Relaxed structures: P63/mmc Ti(0001) on Fm-3m SrO(100)

9 cells of Ti(0001) on 5 of SrO(100), with [1-100] along [001]; the film is strained by +1.5% and −2.4% in the plane and +0.1% along its normal. The learned potential PET-MAD placed the film on the substrate, for up to three pairs of terminations. DFT then relaxed up to 6 Å on each side of the interface, with the rest of the substrate held and the rest of the film rigid, and the same atoms of each slab alone.

The interface (O35Sr35Ti45), relaxed in r2SCAN+rVV10:
115
Lattice="3.6408 3.6408 0 -10.9224 7.2816 0 0 0 40.96" pbc="T T F"
Sr 0 0 6.779
O -1.821 1.816 6.849
Sr -3.641 3.641 6.779
Sr 0 3.641 6.779
O -5.462 5.457 6.849
O -1.822 5.457 6.849
Sr -7.282 7.282 6.779
Sr -3.641 7.282 6.779
O -9.103 9.098 6.849
O -5.462 9.098 6.849
O -0.001 0.001 9.33
Sr -1.82 1.822 9.329
Sr 1.821 1.822 9.329
O -3.642 3.642 9.33
O -0.001 3.642 9.33
Sr -5.461 5.463 9.329
Sr -1.82 5.463 9.329
O -7.283 7.283 9.33
O -3.642 7.283 9.33
Sr -5.461 9.104 9.329
Sr 0 0 11.91
O -1.82 1.82 11.91
O 1.82 1.82 11.91
Sr -3.641 3.641 11.91
Sr 0 3.641 11.91
O -5.461 5.461 11.91
O -1.82 5.461 11.91
Sr -7.282 7.282 11.91
Sr -3.641 7.282 11.91
O -5.461 9.102 11.91
O 0 0 14.484
Sr -1.82 1.82 14.484
Sr 1.82 1.82 14.484
O -3.641 3.641 14.484
O 0 3.641 14.484
Sr -5.461 5.461 14.484
Sr -1.82 5.461 14.484
O -7.282 7.282 14.484
O -3.641 7.282 14.484
Sr -5.461 9.102 14.484
Sr 0 0 17.059
O -1.82 1.82 17.059
O 1.82 1.82 17.059
Sr -3.641 3.641 17.059
Sr 0 3.641 17.059
O -5.461 5.461 17.059
O -1.82 5.461 17.059
Sr -7.282 7.282 17.059
Sr -3.641 7.282 17.059
O -5.461 9.102 17.059
Sr -1.812 5.467 19.516
Sr -1.817 1.837 19.641
O -3.634 3.646 19.594
O 0.045 3.612 19.609
Sr -5.443 5.462 19.64
O -3.668 7.325 19.608
Sr 1.798 1.831 19.651
O -7.294 7.285 19.691
Sr -5.449 9.079 19.651
O -7.277 10.907 19.69
O -1.814 5.465 21.812
Sr -0.115 3.823 22.17
Sr -3.458 7.162 22.167
Sr -3.619 3.659 22.274
Sr -7.37 7.317 22.276
Sr -7.244 10.826 22.274
O 1.666 1.921 22.423
O -5.352 8.946 22.424
O -1.73 1.802 22.459
O -5.477 5.545 22.461
Ti -1.601 1.756 24.444
Ti 1.407 2.089 24.406
Ti -5.525 5.665 24.445
Ti -5.176 8.691 24.409
Ti -3.731 3.54 25.329
Ti -0.847 4.415 25.269
Ti -2.86 6.422 25.266
Ti -7.736 7.541 25.338
Ti -7.023 10.46 25.337
Ti -0.024 1.351 27.236
Ti 0.96 4.03 27.178
Ti -6.892 4.596 27.174
Ti -5.928 7.254 27.238
Ti -2.063 3.13 27.34
Ti -4.15 5.214 27.336
Ti -1.286 5.991 27.43
Ti -8.975 6.352 27.382
Ti -8.208 9.227 27.384
Ti -1.705 1.527 29.614
Ti 1.127 2.337 29.614
Ti -3.728 3.55 29.614
Ti -0.896 4.359 29.614
Ti -5.75 5.573 29.614
Ti -2.918 6.382 29.614
Ti -7.773 7.595 29.614
Ti -4.941 8.405 29.614
Ti -6.964 10.427 29.614
Ti -0.021 1.192 31.975
Ti -2.044 3.214 31.975
Ti 0.787 4.023 31.975
Ti -4.067 5.237 31.975
Ti -1.235 6.046 31.975
Ti -8.921 6.45 31.975
Ti -6.09 7.26 31.975
Ti -3.258 8.069 31.975
Ti -8.112 9.282 31.975
Ti -1.689 1.546 34.151
Ti 1.143 2.356 34.151
Ti -3.711 3.569 34.151
Ti -0.88 4.378 34.151
Ti -5.734 5.592 34.151
Ti -2.902 6.401 34.151
Ti -7.757 7.614 34.151
Ti -4.925 8.424 34.151
Ti -6.948 10.446 34.151

The strained slab of P63/mmc Ti(0001) alone (Ti45), relaxed in r2SCAN+rVV10:
45
Lattice="3.6408 3.6408 0 -10.9224 7.2816 0 0 0 22.4" pbc="T T F"
Ti -1.607 1.594 6.678
Ti 1.225 2.405 6.684
Ti -3.628 3.615 6.68
Ti -0.796 4.428 6.677
Ti -5.654 5.638 6.679
Ti -2.819 6.451 6.682
Ti -7.675 7.661 6.681
Ti -4.844 8.469 6.683
Ti -6.867 10.492 6.679
Ti 0.065 1.242 8.839
Ti -1.953 3.268 8.84
Ti 0.875 4.078 8.84
Ti -3.979 5.289 8.838
Ti -1.147 6.097 8.841
Ti -8.834 6.503 8.84
Ti -6.003 7.31 8.841
Ti -3.17 8.12 8.844
Ti -8.024 9.334 8.843
Ti -1.621 1.575 11.202
Ti 1.21 2.384 11.202
Ti -3.644 3.598 11.202
Ti -0.812 4.407 11.202
Ti -5.667 5.62 11.202
Ti -2.835 6.43 11.202
Ti -7.689 7.643 11.202
Ti -4.858 8.452 11.202
Ti -6.88 10.475 11.202
Ti 0.062 1.239 13.563
Ti -1.961 3.262 13.563
Ti 0.871 4.071 13.563
Ti -3.983 5.285 13.563
Ti -1.152 6.094 13.563
Ti -8.838 6.498 13.563
Ti -6.006 7.307 13.563
Ti -3.174 8.116 13.563
Ti -8.029 9.33 13.563
Ti -1.605 1.594 15.739
Ti 1.227 2.403 15.739
Ti -3.628 3.617 15.739
Ti -0.796 4.426 15.739
Ti -5.651 5.64 15.739
Ti -2.819 6.449 15.739
Ti -7.673 7.662 15.739
Ti -4.841 8.471 15.739
Ti -6.864 10.494 15.739
